Relaxed surfaces of Pd3Cu21Au10Ag2 (P4/mmm)

Miller indices refer to the conventional cell with roughly a = 3.9 Å, c = 32.9 Å. A slab's termination, or an adsorbate's site, needn't be the most stable one. Unless it was free, the lattice is the bulk crystal's, which may come from another functional.

A (001) slab (2 Ag, 10 Au, 21 Cu and 3 Pd atoms), relaxed in r2SCAN with the first 24 atoms held:
36
Lattice="3.8944 0 0 0 3.8944 0 0 0 44.975" pbc="T T F"
Cu 1.947 0 12.705
Cu 0 1.947 12.705
Cu 1.947 1.947 14.444
Au 0 0 14.453
Cu 1.947 0 16.205
Cu 0 1.947 16.205
Au 0 0 17.958
Cu 1.947 1.947 17.957
Cu 1.947 0 19.7
Cu 0 1.947 19.7
Pd 0 0 21.377
Cu 1.947 1.947 21.377
Cu 1.947 0 23.053
Cu 0 1.947 23.053
Au 0 0 24.795
Cu 1.947 1.947 24.797
Cu 1.947 0 26.549
Cu 0 1.947 26.549
Au 0 0 28.3
Cu 1.947 1.947 28.31
Cu 1.947 0 30.048
Cu 0 1.947 30.048
Au 0 0 31.861
Pd 1.947 1.947 31.858
Au 0 0 7.226
Au 1.947 1.947 7.243
Cu 1.947 0 9.071
Cu 0 1.947 9.071
Au 0 0 10.892
Pd 1.947 1.947 10.902
Cu 1.947 0 33.674
Cu 0 1.947 33.674
Au 1.947 1.947 35.542
Au 0 0 35.559
Ag 1.947 0 37.762
Ag 0 1.947 37.762

A (001) slab (2 Ag, 10 Au, 21 Cu and 3 Pd atoms), relaxed in RPBE with the first 28 atoms held:
36
Lattice="3.9774 0 0 0 3.9774 0 0 0 45.7294" pbc="T T F"
Cu 1.989 0 11.392
Cu 0 1.989 11.392
Au 0 0 13.244
Pd 1.989 1.989 13.245
Cu 1.989 0 15.097
Cu 0 1.989 15.097
Au 0 0 16.892
Cu 1.989 1.989 16.88
Cu 1.989 0 18.689
Cu 0 1.989 18.689
Au 0 0 20.486
Cu 1.989 1.989 20.481
Cu 1.989 0 22.273
Cu 0 1.989 22.273
Pd 0 0 23.997
Cu 1.989 1.989 23.997
Cu 1.989 0 25.722
Cu 0 1.989 25.722
Au 0 0 27.509
Cu 1.989 1.989 27.514
Cu 1.989 0 29.306
Cu 0 1.989 29.306
Au 0 0 31.103
Cu 1.989 1.989 31.115
Cu 1.989 0 32.898
Cu 0 1.989 32.898
Pd 1.989 1.989 34.75
Au 0 0 34.751
Ag 1.989 0 7.21
Ag 0 1.989 7.21
Au 0 0 9.463
Au 1.989 1.989 9.481
Cu 1.989 0 36.616
Cu 0 1.989 36.616
Au 0 0 38.514
Au 1.989 1.989 38.494

A (001) slab with O added as an adsorbate (4 Ag, 20 Au, 42 Cu, 1 O and 6 Pd atoms), relaxed in RPBE with the first 64 atoms held:
73
Lattice="3.9774 3.9774 0 -3.9774 3.9774 0 0 0 45.7294" pbc="T T F"
Au 0 0 5.965
Au -1.989 1.989 5.986
Au 1.989 1.989 5.986
Au 0 3.977 5.965
Cu 0 1.989 7.863
Cu -1.989 3.977 7.863
Cu 1.989 3.977 7.863
Cu 0 5.966 7.863
Au 0 0 9.728
Pd -1.989 1.989 9.73
Pd 1.989 1.989 9.73
Au 0 3.977 9.728
Cu 0 1.989 11.582
Cu -1.989 3.977 11.582
Cu 1.989 3.977 11.582
Cu 0 5.966 11.582
Au 0 0 13.377
Cu -1.989 1.989 13.365
Cu 1.989 1.989 13.365
Au 0 3.977 13.377
Cu 0 1.989 15.173
Cu -1.989 3.977 15.173
Cu 1.989 3.977 15.173
Cu 0 5.966 15.173
Au 0 0 16.971
Cu -1.989 1.989 16.966
Cu 1.989 1.989 16.966
Au 0 3.977 16.971
Cu 0 1.989 18.758
Cu -1.989 3.977 18.758
Cu 1.989 3.977 18.758
Cu 0 5.966 18.758
Pd 0 0 20.482
Cu -1.989 1.989 20.482
Cu 1.989 1.989 20.482
Pd 0 3.977 20.482
Cu 0 1.989 22.206
Cu -1.989 3.977 22.206
Cu 1.989 3.977 22.206
Cu 0 5.966 22.206
Au 0 0 23.993
Cu -1.989 1.989 23.998
Cu 1.989 1.989 23.998
Au 0 3.977 23.993
Cu 0 1.989 25.791
Cu -1.989 3.977 25.791
Cu 1.989 3.977 25.791
Cu 0 5.966 25.791
Au 0 0 27.587
Cu -1.989 1.989 27.599
Cu 1.989 1.989 27.599
Au 0 3.977 27.587
Cu 0 1.989 29.382
Cu -1.989 3.977 29.382
Cu 1.989 3.977 29.382
Cu 0 5.966 29.382
Au 0 0 31.236
Pd -1.989 1.989 31.234
Pd 1.989 1.989 31.234
Au 0 3.977 31.236
Cu 0 1.989 33.087
Cu -1.989 3.977 33.087
Cu 1.989 3.977 33.087
Cu 0 5.966 33.087
Au -1.989 1.989 34.92
Au 0 0 34.987
Au 0 3.977 34.987
Au 1.989 1.989 35.155
Ag 0.024 1.989 37.309
Ag -1.989 4.001 37.309
Ag 1.989 3.954 37.309
Ag -0.024 5.966 37.309
O -1.989 1.989 38.319

A (001) slab with O2H added as an adsorbate (4 Ag, 20 Au, 42 Cu, 1 H, 2 O and 6 Pd atoms), relaxed in RPBE with the first 64 atoms held:
75
Lattice="3.9774 3.9774 0 -3.9774 3.9774 0 0 0 45.7294" pbc="T T F"
Au 0 0 5.965
Au -1.989 1.989 5.986
Au 1.989 1.989 5.986
Au 0 3.977 5.965
Cu 0 1.989 7.863
Cu -1.989 3.977 7.863
Cu 1.989 3.977 7.863
Cu 0 5.966 7.863
Au 0 0 9.728
Pd -1.989 1.989 9.73
Pd 1.989 1.989 9.73
Au 0 3.977 9.728
Cu 0 1.989 11.582
Cu -1.989 3.977 11.582
Cu 1.989 3.977 11.582
Cu 0 5.966 11.582
Au 0 0 13.377
Cu -1.989 1.989 13.365
Cu 1.989 1.989 13.365
Au 0 3.977 13.377
Cu 0 1.989 15.173
Cu -1.989 3.977 15.173
Cu 1.989 3.977 15.173
Cu 0 5.966 15.173
Au 0 0 16.971
Cu -1.989 1.989 16.966
Cu 1.989 1.989 16.966
Au 0 3.977 16.971
Cu 0 1.989 18.758
Cu -1.989 3.977 18.758
Cu 1.989 3.977 18.758
Cu 0 5.966 18.758
Pd 0 0 20.482
Cu -1.989 1.989 20.482
Cu 1.989 1.989 20.482
Pd 0 3.977 20.482
Cu 0 1.989 22.206
Cu -1.989 3.977 22.206
Cu 1.989 3.977 22.206
Cu 0 5.966 22.206
Au 0 0 23.993
Cu -1.989 1.989 23.998
Cu 1.989 1.989 23.998
Au 0 3.977 23.993
Cu 0 1.989 25.791
Cu -1.989 3.977 25.791
Cu 1.989 3.977 25.791
Cu 0 5.966 25.791
Au 0 0 27.587
Cu -1.989 1.989 27.599
Cu 1.989 1.989 27.599
Au 0 3.977 27.587
Cu 0 1.989 29.382
Cu -1.989 3.977 29.382
Cu 1.989 3.977 29.382
Cu 0 5.966 29.382
Au 0 0 31.236
Pd -1.989 1.989 31.234
Pd 1.989 1.989 31.234
Au 0 3.977 31.236
Cu 0 1.989 33.087
Cu -1.989 3.977 33.087
Cu 1.989 3.977 33.087
Cu 0 5.966 33.087
Au -0.001 3.976 35.012
Au 3.976 3.976 35.006
Au 1.988 5.965 34.969
Au 1.99 1.99 35.057
Ag 0.021 1.981 37.252
Ag 1.985 3.942 37.267
Ag -1.996 3.998 37.252
Ag -0.035 5.963 37.267
O 1.936 5.914 38.694
O 1.768 5.746 40.168
H -1.558 2.419 40.494

A (001) slab (4 Ag, 20 Au, 42 Cu and 6 Pd atoms), relaxed in RPBE with the first 64 atoms held:
72
Lattice="3.9774 3.9774 0 -3.9774 3.9774 0 0 0 45.7294" pbc="T T F"
Au 0 0 5.965
Au -1.989 1.989 5.986
Au 1.989 1.989 5.986
Au 0 3.977 5.965
Cu 0 1.989 7.863
Cu -1.989 3.977 7.863
Cu 1.989 3.977 7.863
Cu 0 5.966 7.863
Au 0 0 9.728
Pd -1.989 1.989 9.73
Pd 1.989 1.989 9.73
Au 0 3.977 9.728
Cu 0 1.989 11.582
Cu -1.989 3.977 11.582
Cu 1.989 3.977 11.582
Cu 0 5.966 11.582
Au 0 0 13.377
Cu -1.989 1.989 13.365
Cu 1.989 1.989 13.365
Au 0 3.977 13.377
Cu 0 1.989 15.173
Cu -1.989 3.977 15.173
Cu 1.989 3.977 15.173
Cu 0 5.966 15.173
Au 0 0 16.971
Cu -1.989 1.989 16.966
Cu 1.989 1.989 16.966
Au 0 3.977 16.971
Cu 0 1.989 18.758
Cu -1.989 3.977 18.758
Cu 1.989 3.977 18.758
Cu 0 5.966 18.758
Pd 0 0 20.482
Cu -1.989 1.989 20.482
Cu 1.989 1.989 20.482
Pd 0 3.977 20.482
Cu 0 1.989 22.206
Cu -1.989 3.977 22.206
Cu 1.989 3.977 22.206
Cu 0 5.966 22.206
Au 0 0 23.993
Cu -1.989 1.989 23.998
Cu 1.989 1.989 23.998
Au 0 3.977 23.993
Cu 0 1.989 25.791
Cu -1.989 3.977 25.791
Cu 1.989 3.977 25.791
Cu 0 5.966 25.791
Au 0 0 27.587
Cu -1.989 1.989 27.599
Cu 1.989 1.989 27.599
Au 0 3.977 27.587
Cu 0 1.989 29.382
Cu -1.989 3.977 29.382
Cu 1.989 3.977 29.382
Cu 0 5.966 29.382
Au 0 0 31.236
Pd -1.989 1.989 31.234
Pd 1.989 1.989 31.234
Au 0 3.977 31.236
Cu 0 1.989 33.087
Cu -1.989 3.977 33.087
Cu 1.989 3.977 33.087
Cu 0 5.966 33.087
Au 1.988 1.988 35.006
Au -0.001 3.976 35.023
Au 3.977 3.977 35.023
Au 1.987 5.965 35.004
Ag -0.006 1.986 37.278
Ag -1.991 3.972 37.278
Ag 1.986 3.978 37.278
Ag 0 5.963 37.278
